Relaxed structures: P6/mmm ScB2(11-20) on Pm-3m TbMg(100)

3 cells of ScB2(11-20) on 4 of TbMg(100), with [1-100] along [011]; the film is strained by +1.2% and −1.6% in the plane and +0.1% along its normal. The learned potential PET-MAD placed the film on the substrate, for up to three pairs of terminations. DFT then relaxed up to 6 Å on each side of the interface, with the rest of the substrate held and the rest of the film rigid, and the same atoms of each slab alone.

The interface (48 B, 16 Mg, 24 Sc and 16 Tb atoms), relaxed in r2SCAN+rVV10:
104
Lattice="3.7885 3.7885 0 -7.577 7.577 0 0 0 40.32" pbc="T T F"
Mg 1.894 1.894 6.848
Mg -1.895 5.682 6.848
Mg 1.894 5.682 6.848
Mg -1.895 9.471 6.848
Tb -0.002 3.788 8.802
Tb 3.786 3.788 8.802
Tb -3.791 7.576 8.802
Tb -0.002 7.576 8.802
Mg -1.893 1.894 10.717
Mg -5.681 5.682 10.717
Mg -1.893 5.682 10.717
Mg -5.681 9.471 10.717
Tb 0 0 12.598
Tb -3.788 3.788 12.598
Tb 0 3.788 12.598
Tb -3.788 7.577 12.598
Mg -1.894 1.894 14.493
Mg 1.894 1.894 14.493
Mg -5.683 5.683 14.493
Mg -1.894 5.683 14.493
Tb 0.003 3.791 16.333
Tb -3.79 7.575 16.284
Tb -0.025 0.029 16.434
Tb -3.759 3.763 16.435
Mg -1.899 9.466 17.91
Mg -1.889 1.899 18.052
Mg -2.221 6.029 18.813
Mg -5.339 9.148 18.808
Tb 0.008 3.797 19.816
Tb -0.501 0.527 20.665
Tb -3.261 3.287 20.665
Tb -5.663 5.702 20.848
B -1.252 2.537 22.423
Sc 1.364 2.456 22.419
B 1.283 5.072 22.425
Sc -1.333 5.153 22.418
Sc -3.772 7.594 22.479
B -3.836 5.077 22.606
B -6.289 7.53 22.606
B -1.256 7.657 22.605
B -3.709 10.11 22.605
Sc -0.626 0.658 24.02
Sc -3.131 3.163 24.02
B -0.609 3.18 23.988
B 0.641 4.43 23.988
Sc -5.667 5.699 24.111
B -3.147 5.708 24.087
B -1.887 6.968 24.088
B -5.658 8.22 24.087
B -4.398 9.479 24.087
B -1.246 2.543 25.596
Sc 1.274 2.546 25.605
Sc -1.243 5.064 25.605
B 1.277 5.067 25.596
Sc -3.773 7.593 25.645
B -3.767 5.062 25.65
B -6.304 7.6 25.65
B -1.241 7.588 25.65
B -3.779 10.125 25.65
Sc -0.623 0.655 27.193
Sc -3.135 3.167 27.193
B -0.612 3.178 27.183
B 0.643 4.433 27.184
Sc -5.667 5.699 27.212
B -3.133 5.697 27.208
B -1.876 6.953 27.208
B -5.669 8.233 27.208
B -4.413 9.49 27.208
B -1.247 2.542 28.768
Sc 1.279 2.542 28.768
B -3.773 5.068 28.768
Sc -1.247 5.068 28.768
B 1.278 5.068 28.768
B -6.298 7.594 28.768
Sc -3.773 7.593 28.768
B -1.247 7.593 28.768
B -3.773 10.119 28.768
Sc -0.615 0.649 30.337
Sc -3.14 3.175 30.337
B -0.615 3.172 30.319
B 0.648 4.435 30.318
Sc -5.666 5.701 30.337
B -3.141 5.697 30.319
B -1.878 6.961 30.318
B -5.666 8.223 30.319
B -4.403 9.487 30.318
Sc 1.28 2.542 31.847
Sc -1.246 5.068 31.847
Sc -3.772 7.594 31.847
B -1.263 2.524 31.905
B -3.789 5.049 31.905
B 1.295 5.083 31.905
B -6.315 7.575 31.905
B -1.231 7.608 31.905
B -3.756 10.134 31.905
B -0.555 3.236 33.291
B 0.583 4.371 33.288
B -3.08 5.761 33.291
B -1.942 6.896 33.288
B -5.606 8.287 33.291
B -4.468 9.422 33.288
Sc -0.613 0.647 33.522
Sc -3.138 3.173 33.522
Sc -5.664 5.699 33.522

The strained slab of P6/mmm ScB2(11-20) alone (48 B and 24 Sc atoms), relaxed in r2SCAN+rVV10:
72
Lattice="3.7885 3.7885 0 -7.577 7.577 0 0 0 25.6" pbc="T T F"
Sc 1.28 2.546 7.184
Sc -1.246 5.072 7.184
Sc -3.771 7.598 7.184
B -1.306 2.486 7.459
B -3.832 5.012 7.459
B 1.339 5.131 7.458
B -6.357 7.538 7.459
B -1.187 7.657 7.458
B -3.712 10.183 7.458
Sc -0.615 0.652 8.895
Sc -3.14 3.178 8.895
B -0.599 3.193 8.861
B 0.632 4.425 8.861
Sc -5.666 5.703 8.895
B -3.125 5.719 8.861
B -1.893 6.951 8.861
B -5.651 8.245 8.861
B -4.419 9.476 8.861
Sc 1.279 2.546 10.421
Sc -1.246 5.072 10.421
Sc -3.772 7.598 10.421
B -1.247 2.545 10.454
B -3.773 5.071 10.454
B 1.28 5.073 10.454
B -6.299 7.597 10.454
B -1.245 7.599 10.454
B -3.771 10.124 10.454
Sc -0.615 0.652 12.009
Sc -3.141 3.178 12.009
B -0.609 3.183 12.013
B 0.642 4.435 12.013
Sc -5.666 5.703 12.009
B -3.135 5.709 12.013
B -1.884 6.96 12.013
B -5.661 8.235 12.013
B -4.409 9.486 12.013
B -1.246 2.546 13.58
Sc 1.279 2.546 13.58
B -3.772 5.072 13.58
Sc -1.246 5.072 13.58
B 1.279 5.072 13.58
B -6.298 7.598 13.58
Sc -3.772 7.598 13.58
B -1.246 7.598 13.58
B -3.772 10.123 13.58
Sc -0.614 0.654 15.149
Sc -3.14 3.179 15.149
B -0.614 3.176 15.131
B 0.649 4.44 15.13
Sc -5.665 5.705 15.149
B -3.14 5.702 15.131
B -1.877 6.965 15.13
B -5.666 8.227 15.131
B -4.403 9.491 15.13
B -1.263 2.528 16.718
Sc 1.28 2.546 16.66
B -3.788 5.053 16.718
Sc -1.245 5.072 16.66
B 1.296 5.087 16.717
B -6.314 7.579 16.718
Sc -3.771 7.598 16.66
B -1.23 7.612 16.717
B -3.756 10.138 16.717
B -0.554 3.24 18.103
B 0.584 4.375 18.1
B -3.08 5.766 18.103
B -1.942 6.901 18.1
B -5.605 8.291 18.103
B -4.467 9.426 18.1
Sc -0.612 0.652 18.334
Sc -3.138 3.177 18.334
Sc -5.663 5.703 18.334

The interface (48 B, 16 Mg, 24 Sc and 16 Tb atoms), relaxed in r2SCAN+rVV10:
104
Lattice="3.7885 3.7885 0 -7.577 7.577 0 0 0 40.32" pbc="T T F"
Tb -0.003 3.79 7.055
Tb 3.786 3.79 7.055
Tb -3.791 7.579 7.055
Tb -0.003 7.579 7.055
Mg -1.895 1.897 8.895
Mg 1.894 1.897 8.895
Mg -5.683 5.685 8.895
Mg -1.895 5.685 8.895
Tb -0.004 3.791 10.797
Tb 3.785 3.791 10.797
Tb -3.792 7.58 10.797
Tb -0.004 7.58 10.797
Mg -1.894 1.894 12.698
Mg 1.894 1.894 12.698
Mg -5.683 5.683 12.698
Mg -1.894 5.683 12.698
Tb 0 0 14.592
Tb -3.788 3.788 14.592
Tb 0 3.788 14.592
Tb -3.788 7.577 14.592
Mg 1.892 5.683 16.355
Mg -5.617 9.405 16.546
Mg -1.958 5.746 16.554
Mg -1.895 9.47 16.641
Tb 0.002 3.784 17.868
Tb -3.791 7.577 18.39
Tb 3.342 4.231 19.031
Tb 0.456 7.117 19.048
Mg -1.891 9.465 20.003
Mg -2.328 6.11 20.74
Mg -5.252 9.034 20.74
Mg 0 3.78 20.863
Sc 1.895 5.674 22.154
B -4.389 6.969 22.242
Sc -0.58 8.149 22.238
B -3.189 8.169 22.242
Sc -3.209 10.778 22.237
B 0.641 1.932 22.365
B 1.848 3.139 22.366
B -1.849 4.421 22.362
B -0.64 5.629 22.362
B -0.013 1.255 23.832
B -2.525 3.767 23.831
Sc 0 3.781 23.847
B 2.525 3.793 23.832
B -5.057 6.3 23.764
Sc -2.522 6.303 23.813
B 0.013 6.305 23.831
Sc -5.054 8.835 23.814
B -2.52 8.838 23.764
B 0.63 1.889 25.403
B 1.892 3.151 25.403
B -1.892 4.41 25.402
B -0.63 5.672 25.402
Sc 1.894 5.675 25.395
B -4.417 6.94 25.368
B -3.159 8.198 25.368
Sc -0.635 8.204 25.368
Sc -3.154 10.723 25.368
B -5.055 6.302 26.942
B -2.522 8.836 26.942
B -0.003 1.249 26.958
B -2.531 3.778 26.958
Sc 0 3.78 26.968
B 2.531 3.783 26.959
Sc -2.527 6.308 26.958
B 0.003 6.312 26.958
Sc -5.05 8.83 26.958
B 0.631 1.886 28.523
B 1.894 3.149 28.523
B -1.894 4.412 28.523
B -0.632 5.675 28.523
Sc 1.894 5.675 28.523
B -4.42 6.937 28.523
B -3.157 8.2 28.523
Sc -0.632 8.2 28.523
Sc -3.157 10.726 28.523
B 0.001 1.254 30.072
B -2.525 3.779 30.072
Sc 0.001 3.782 30.091
B 2.526 3.779 30.073
B -5.051 6.305 30.072
Sc -2.525 6.307 30.091
B 0.001 6.304 30.073
Sc -5.05 8.833 30.091
B -2.525 8.83 30.073
Sc 1.895 5.675 31.602
Sc -0.63 8.2 31.602
Sc -3.156 10.726 31.602
B 0.648 1.901 31.659
B 1.878 3.13 31.66
B -1.878 4.426 31.659
B -0.648 5.656 31.66
B -4.404 6.952 31.659
B -3.173 8.182 31.66
B -0.064 1.189 33.042
B -2.59 3.715 33.042
B 2.587 3.842 33.045
B -5.115 6.24 33.042
B 0.061 6.368 33.045
B -2.465 8.894 33.045
Sc 0.003 3.78 33.277
Sc -2.523 6.305 33.277
Sc -5.048 8.831 33.277
